Relaxed structures from a DFT study of these cases:
- an inhibitor layer of butylphosphonic acid (bound by BuPO3H2 + OH* → PC4H10O3* + H2O) on amorphous HfO2 with 6.7 OH per nm²
- a full inhibitor layer of butylphosphonic acid (bound by BuPO3H2 + OH* → PC4H10O3* + H2O) on amorphous HfO2 with 6.7 OH per nm²

They can include metastable forms and reference structures, such as a clean host or a free molecule. Learned potentials proposed many of the starting structures, and made any amorphous part.

A slab (H14Hf28O63), relaxed in r2SCAN+rVV10 with the first 49 atoms held:
105
Lattice="11.0452 0 0 -0.3012 10.8186 0 0 0 35" pbc="T T F"
H 3.936 6.808 6
O 4.147 7.473 6.655
H 0.503 1.544 7.021
H 2.618 3.776 7.005
O 1.034 0.885 7.479
O 1.971 3.436 7.627
H 6.892 8.544 7.691
O 1.544 9.102 7.869
O 9.528 8.735 8.066
Hf 3.057 7.979 8.209
H 4.377 10.627 8.22
O 2.018 6.307 8.3
O 4.565 9.685 8.311
O 6.901 8.257 8.61
Hf -0.088 9.996 8.559
O 10.165 4.413 8.75
Hf 2.333 1.742 8.914
O 4.261 1.958 8.916
Hf 1.026 4.792 8.981
H 6.879 6.044 8.958
O 9.872 0.572 9.287
O 6.962 5.309 9.578
O 7.571 2.533 9.751
Hf 8.725 8.243 9.782
O 1.72 0.124 9.932
Hf 5.617 9.168 10.042
O 1.548 3.061 10.13
Hf 8.717 4.309 10.109
O 3.958 7.954 10.117
Hf 5.618 2.347 10.356
O 9.403 6.454 10.389
O 10.53 9.066 10.431
O 5.564 0.263 10.567
Hf 8.797 1.012 10.78
O 7.66 9.826 10.836
O 0.983 5.385 10.872
O 5.046 4.194 10.951
O 6.887 7.56 10.973
O 9.74 2.813 11.216
Hf 6.206 5.764 11.69
O 1.466 8.172 11.661
Hf 0.733 10.249 11.7
Hf -0.152 6.857 11.828
Hf 0.517 3.438 11.92
O 7.726 4.499 11.956
O 4.279 2.079 12.061
O 6.846 1.814 12.203
Hf 3.387 7.977 12.179
O 5.192 9.052 12.168
O 9.952 0.17 12.266
O 0.983 1.467 12.336
O 4.23 6.117 12.359
O 2.796 10.159 12.545
Hf 5.172 0.294 12.628
O 10.302 5.035 12.6
Hf 7.405 8.68 12.741
Hf 4.041 3.969 12.8
O 9.431 8.112 12.765
O 2.113 3.802 13.113
O 6.85 6.843 13.437
O 6.707 10.46 13.473
Hf 7.486 3.128 13.635
O 0.453 9.912 13.721
O 5.718 4.217 13.927
O 0.385 6.871 13.917
Hf 10.805 1.069 13.99
O 8.868 1.739 14.249
O -0.033 3.152 14.221
O 3.063 8.08 14.25
O 4.459 0.04 14.522
Hf 10.245 5.15 14.587
Hf 10.15 8.573 14.733
O 8.317 4.653 14.797
O 3.206 5.18 14.786
H 4.713 6.962 14.843
O 7.96 8.766 14.804
Hf 2.237 10.055 14.75
O 3.947 2.723 14.987
Hf 7.95 0.104 15.122
O 1.585 1.225 15.099
O 6.587 1.85 15.118
Hf 1.917 3.321 15.134
Hf 1.934 6.791 15.409
O 9.649 10.52 15.385
O 5.233 6.518 15.527
Hf 7.377 6.689 15.457
O 9.47 6.825 15.6
O 0.811 5.005 15.803
O 1.004 8.625 15.818
Hf 4.762 4.498 15.888
Hf 4.982 1.182 16.065
O 6.257 10.615 16.656
O 3.099 10.667 16.719
O 6.608 5.101 16.784
H 6.301 9.664 16.935
O 2.911 3.867 17.026
H 7.174 4.384 17.086
O 7.035 7.926 17.06
O 2.718 6.658 17.241
O 5.189 2.798 17.387
H 2.471 4.642 17.41
H 2.487 10.691 17.459
H 6.547 7.474 17.755
H 2.718 7.326 17.927
H 4.421 2.976 17.95

A slab (C12H41Hf28O69P3), relaxed in r2SCAN+rVV10 with the first 49 atoms held:
153
Lattice="11.0452 0 0 -0.3012 10.8186 0 0 0 35" pbc="T T F"
H 3.936 6.808 6
O 4.147 7.473 6.655
H 0.503 1.544 7.021
H 2.618 3.776 7.005
O 1.034 0.885 7.479
O 1.971 3.436 7.627
H 6.892 8.544 7.691
O 1.544 9.102 7.869
O 9.528 8.735 8.066
Hf 3.057 7.979 8.209
H 4.377 10.627 8.22
O 2.018 6.307 8.3
O 4.565 9.685 8.311
O 6.901 8.257 8.61
Hf -0.088 9.996 8.559
O 10.165 4.413 8.75
Hf 2.333 1.742 8.914
O 4.261 1.958 8.916
Hf 1.026 4.792 8.981
H 6.879 6.044 8.958
O 9.872 0.572 9.287
O 6.962 5.309 9.578
O 7.571 2.533 9.751
Hf 8.725 8.243 9.782
O 1.72 0.124 9.932
Hf 5.617 9.168 10.042
O 1.548 3.061 10.13
Hf 8.717 4.309 10.109
O 3.958 7.954 10.117
Hf 5.618 2.347 10.356
O 9.403 6.454 10.389
O 10.53 9.066 10.431
O 5.564 0.263 10.567
Hf 8.797 1.012 10.78
O 7.66 9.826 10.836
O 0.983 5.385 10.872
O 5.046 4.194 10.951
O 6.887 7.56 10.973
O 9.74 2.813 11.216
Hf 6.206 5.764 11.69
O 1.466 8.172 11.661
Hf 0.733 10.249 11.7
Hf -0.152 6.857 11.828
Hf 0.517 3.438 11.92
O 7.726 4.499 11.956
O 4.279 2.079 12.061
O 6.846 1.814 12.203
Hf 3.387 7.977 12.179
O 5.192 9.052 12.168
O 9.942 0.157 12.265
O 0.981 1.45 12.306
O 4.208 6.097 12.37
O 2.817 10.147 12.573
Hf 5.156 0.304 12.671
O 10.358 5.027 12.655
Hf 7.394 8.699 12.736
Hf 4.021 4.01 12.761
O 9.4 8.088 12.768
O 2.137 3.761 13.172
O 6.764 6.865 13.397
O 6.692 10.456 13.5
Hf 7.449 3.087 13.647
O 0.439 9.875 13.689
O 0.379 6.88 13.934
Hf 10.821 1.051 13.957
O 5.626 4.076 13.965
O 8.876 1.746 14.23
O 0.001 3.112 14.202
O 3.1 8.039 14.233
O 8.217 4.837 14.509
O 4.409 0.256 14.566
Hf 10.224 5.078 14.696
Hf 10.171 8.546 14.729
Hf 2.253 10.083 14.713
O 7.939 8.741 14.837
O 1.637 1.11 15.014
O 3.267 5.086 15.026
H 4.762 6.985 14.964
Hf 7.936 0.146 15.141
O 6.576 1.806 15.141
Hf 1.871 3.315 15.246
Hf 7.436 6.622 15.303
Hf 1.94 6.814 15.394
O 9.664 10.52 15.408
O 5.334 6.573 15.628
O 3.779 2.721 15.723
O 9.473 6.82 15.662
O 0.903 5.088 15.781
O 0.963 8.622 15.79
Hf 4.958 4.479 16.053
Hf 4.997 1.17 16.319
O 9.628 3.913 16.527
O 6.903 5.118 16.69
O 3.237 10.161 16.692
O 6.328 10.59 16.724
H 10.134 0.824 16.758
H 7.559 4.418 16.821
O 0.827 2.792 17.063
H 6.335 9.688 17.08
O 9.707 1.5 17.339
O 5.755 2.871 17.344
O 2.643 7.004 17.299
O 7.018 7.801 17.322
P 10.393 2.945 17.402
O 4.116 5.028 17.84
H 6.168 7.496 17.766
H 1.332 0.83 17.929
H 7.713 7.7 17.982
H 0.819 9.898 18.022
H 5.374 2.958 18.225
P 3.039 10.512 18.198
O 4.183 0.968 18.32
P 3.608 6.395 18.326
C 1.304 10.757 18.501
O 4.759 7.357 18.627
H 8.242 4.367 18.866
H 4.128 8.598 18.893
H 8.121 2.645 19.142
C 10.147 3.396 19.116
O 3.518 9.418 19.167
H 10.683 4.336 19.286
C 8.662 3.545 19.453
H 1.804 5.471 19.507
H 10.62 2.631 19.739
C 2.656 6.088 19.812
C 1.19 0.069 19.966
H 0.104 0.22 19.992
H 1.793 2.133 20.14
H 2.259 7.051 20.149
H 3.878 4.468 20.531
H 1.083 9.945 20.487
H 6.509 4.819 20.602
C 1.874 1.206 20.72
H 2.947 0.999 20.798
H 6.351 3.094 20.927
C 8.397 3.809 20.929
C 3.452 5.4 20.917
C 6.91 3.995 21.197
H 8.949 4.701 21.245
H 4.299 6.033 21.203
H 8.787 2.977 21.526
H 1.767 4.452 21.851
H 0.221 1.665 22.049
C 1.279 1.391 22.109
C 2.606 5.094 22.146
H 6.706 4.209 22.248
H 2.163 6.022 22.524
H 1.344 0.465 22.685
H 1.793 2.169 22.672
H 3.866 3.492 22.885
C 3.414 4.42 23.246
H 4.225 5.068 23.585
H 2.796 4.177 24.112
